Relaxed surfaces of Fe2Mo3O12 (Pbcn)

Miller indices refer to the conventional cell with roughly a = 12.9 Å, b = 9.2 Å, c = 9.3 Å. A slab's termination, or an adsorbate's site, needn't be the most stable one. Unless it was free, the lattice is the bulk crystal's, which may come from another functional.

A (100) slab (8 Fe, 12 Mo and 48 O atoms), relaxed in r2SCAN:
68
Lattice="9.3039 0 0 0 9.3699 0 0 0 27.1891" pbc="T T F"
O 3.107 0.327 7.215
O 6.192 5.009 7.213
O 3.48 2.971 8.229
O 5.824 7.655 8.227
O 5.605 0.965 8.468
Mo 3.821 1.219 8.455
O 3.698 5.651 8.471
Mo 5.482 5.903 8.455
O 0.894 3.109 9.002
O 8.41 7.794 9.003
Fe 2.453 4.347 9.056
Fe 6.85 9.032 9.055
O 8.189 1.075 9.274
O 1.113 5.759 9.273
O 3.145 0.697 10.029
O 6.161 5.381 10.027
Mo 9.117 2.3 10.138
Mo 0.186 6.985 10.138
O 8.033 3.469 10.889
O 2.911 4.099 10.888
O 1.272 8.154 10.888
O 6.39 8.783 10.886
O 0.795 1.528 11.388
O 8.509 6.214 11.39
Fe 2.318 0.257 11.722
Fe 6.986 4.942 11.722
O 5.461 3.701 12.173
O 3.843 8.386 12.175
Mo 3.722 3.502 12.362
Mo 5.582 8.187 12.362
O 3.334 1.8 12.589
O 5.969 6.485 12.588
O 7.806 4.453 13.465
O 1.495 9.138 13.464
O 3.156 4.453 13.725
O 6.15 9.138 13.724
O 7.987 1.8 14.601
O 1.318 6.485 14.6
Mo 8.374 3.502 14.827
Mo 0.93 8.187 14.827
O 0.809 3.702 15.014
O 8.495 8.386 15.016
Fe 6.969 0.257 15.467
Fe 2.334 4.942 15.467
O 5.447 1.529 15.799
O 3.857 6.213 15.801
O 3.38 3.469 16.301
O 7.566 4.098 16.303
O 5.922 8.154 16.3
O 1.741 8.784 16.301
Mo 4.466 2.3 17.051
Mo 4.839 6.984 17.051
O 7.795 0.696 17.162
O 1.507 5.382 17.16
O 3.539 1.074 17.916
O 5.767 5.76 17.916
Fe 7.106 4.347 18.134
Fe 2.199 9.032 18.133
O 5.546 3.109 18.186
O 3.758 7.794 18.187
O 0.954 0.966 18.718
Mo 8.474 1.218 18.734
O 8.351 5.65 18.721
Mo 0.831 5.904 18.734
O 8.132 2.97 18.962
O 1.172 7.656 18.96
O 7.764 0.324 19.976
O 1.545 5.012 19.974
